Relaxed structures from a DFT study of As on N's site in YAl3N4 (Cm)

They can include metastable forms and reference structures, such as a clean host or a free molecule. Learned potentials proposed many of the starting structures, and made any amorphous part.

A periodic cell (Al27AsN35Y9, charge +2, net moment 2 μB), relaxed in DD-RSH-CAM:
72
Lattice="0 -9.8123 0 9.1326 0 5.0285 -8.6343 -4.9061 5.0669" pbc="T T T"
N 0.073 -8.161 1.319
N 0.072 -1.65 1.318
N 0.142 -4.902 1.366
Al 1.822 -4.905 2.134
Al 1.592 -7.839 2.256
Al 1.587 -1.98 2.252
Al -1.377 -8.175 2.495
Al -1.353 -4.906 2.474
Al -1.379 -1.636 2.496
N 4.735 -4.905 3.442
N -1.236 -9.812 3.451
N 4.858 -8.14 3.509
N -1.264 -6.537 3.478
N -1.264 -3.274 3.48
N 4.853 -1.667 3.503
N -4.643 -6.566 3.838
N -4.646 -3.25 3.842
N -4.638 -9.813 3.938
N 1.193 -8.122 4.035
Al -5.517 -4.912 3.998
N 1.245 -4.904 3.993
N 1.195 -1.684 4.03
Al -5.53 -11.444 4.375
Al -5.528 -8.182 4.372
Al 0.342 -9.809 4.499
Al 0.323 -6.511 4.546
Al 6.339 -4.904 4.467
Al 0.323 -3.299 4.548
Al 6.393 -8.063 4.591
Al 6.39 -1.745 4.588
Y 3.215 -8.198 4.959
Y 3.209 -4.91 5.021
Y 3.216 -1.622 4.961
Y -2.787 -13.105 5.065
Y -2.726 -9.814 5.058
Y -2.785 -6.521 5.063
N 3.355 -9.816 6.324
N 3.365 -6.581 6.316
N 3.365 -3.24 6.318
N -2.571 -11.464 6.382
N -2.572 -8.163 6.381
N -2.379 -4.907 6.375
N 0.08 -9.813 6.504
N 6.049 -8.18 6.514
N 0.121 -6.569 6.519
As -5.697 -4.892 6.488
N 6.024 -4.906 6.474
N 0.123 -3.244 6.519
N 6.048 -1.634 6.514
N -5.841 -11.43 6.588
N -5.84 -8.191 6.59
Al 5.08 -6.571 7.047
Al 5.08 -3.246 7.048
Al -0.87 -11.442 7.134
Al 5.048 -9.813 7.096
Al -0.872 -8.182 7.131
Al -0.684 -4.907 7.088
Al 1.871 -9.816 7.436
Al 1.867 -6.6 7.405
Al 1.869 -3.22 7.408
Al -3.987 -8.177 7.549
Al -3.986 -11.448 7.551
Al -3.21 -4.903 7.962
N 1.898 -4.911 8.326
N 1.992 -11.438 8.44
N 1.992 -8.194 8.439
N -1.374 -11.412 9.022
N -1.378 -8.208 9.019
N -1.492 -4.905 8.993
Y 0.537 -11.408 10.067
Y 0.534 -8.215 10.062
Y 0.498 -4.904 10.055

A periodic cell (Al27AsN35Y9, charge +1, atomic moments summing to 0.6 μB), relaxed in r2SCAN:
72
Lattice="0 -9.8123 0 9.1326 0 5.0285 -8.6343 -4.9061 5.0669" pbc="T T T"
N -0.157 -1.659 1.277
N 0.028 -8.152 1.39
N -0.004 -4.971 1.376
N 2.786 -6.51 1.533
Al 1.726 -4.903 2.077
Al 1.466 -1.902 2.118
Al 1.632 -7.936 2.233
Al -1.421 -8.171 2.546
Al -1.43 -4.93 2.545
Al -1.46 -11.453 2.564
N -1.292 -9.812 3.512
N 4.914 -8.12 3.53
N 4.857 -4.924 3.51
N -1.326 -3.287 3.531
N -1.356 -6.548 3.57
N 5.02 -1.629 3.618
N -4.718 -6.594 3.829
N -4.674 -3.252 3.838
N -4.699 -9.791 3.934
N 1.206 -4.895 3.945
N 1.137 -1.691 3.942
N 1.177 -8.136 4.03
N 7.176 -3.317 3.951
Al -5.537 -4.916 4.072
Al -5.53 -11.442 4.386
Al -5.654 -8.184 4.38
Al 0.325 -9.827 4.488
Al 0.296 -6.511 4.535
Al 0.296 -3.294 4.533
Al 6.447 -8.098 4.619
Al 6.404 -5.016 4.627
Al 6.522 -1.601 4.744
Y 3.205 -1.621 4.824
Y 3.222 -8.203 4.93
Y -8.553 -11.463 5.05
Y 3.196 -4.901 4.952
Y -2.838 -13.13 5.13
Y -2.799 -9.775 5.099
Y -8.496 -4.882 5.082
Y -2.907 -6.51 5.177
N -6.306 -8.206 6.246
N 3.368 -3.216 6.24
N 3.362 -9.855 6.267
N 3.388 -6.565 6.264
N -2.551 -11.444 6.397
N -2.362 -8.154 6.399
N -2.261 -4.91 6.414
N 0.145 -9.856 6.48
N 6.031 -8.189 6.535
N 0.209 -6.541 6.496
As -5.607 -4.983 6.55
N 6.002 -4.92 6.537
N 0.16 -3.221 6.509
N 6.01 -11.429 6.597
Al -0.836 -11.448 7.131
Al 5.018 -9.812 7.112
Al -0.638 -8.181 7.067
Al 5.058 -6.587 7.072
Al -0.599 -4.895 7.135
Al 5.045 -3.236 7.054
Al 1.892 -9.85 7.392
Al 1.914 -6.576 7.376
Al 1.9 -3.209 7.374
Al -3.96 -11.434 7.58
Al -3.243 -4.888 7.919
Al -3.152 -8.178 8.004
N 1.908 -8.203 8.332
N 1.926 -4.893 8.277
N 2.016 -11.444 8.421
N -1.379 -14.674 9.048
N -1.323 -11.441 9.04
Y 0.534 -8.253 10.073
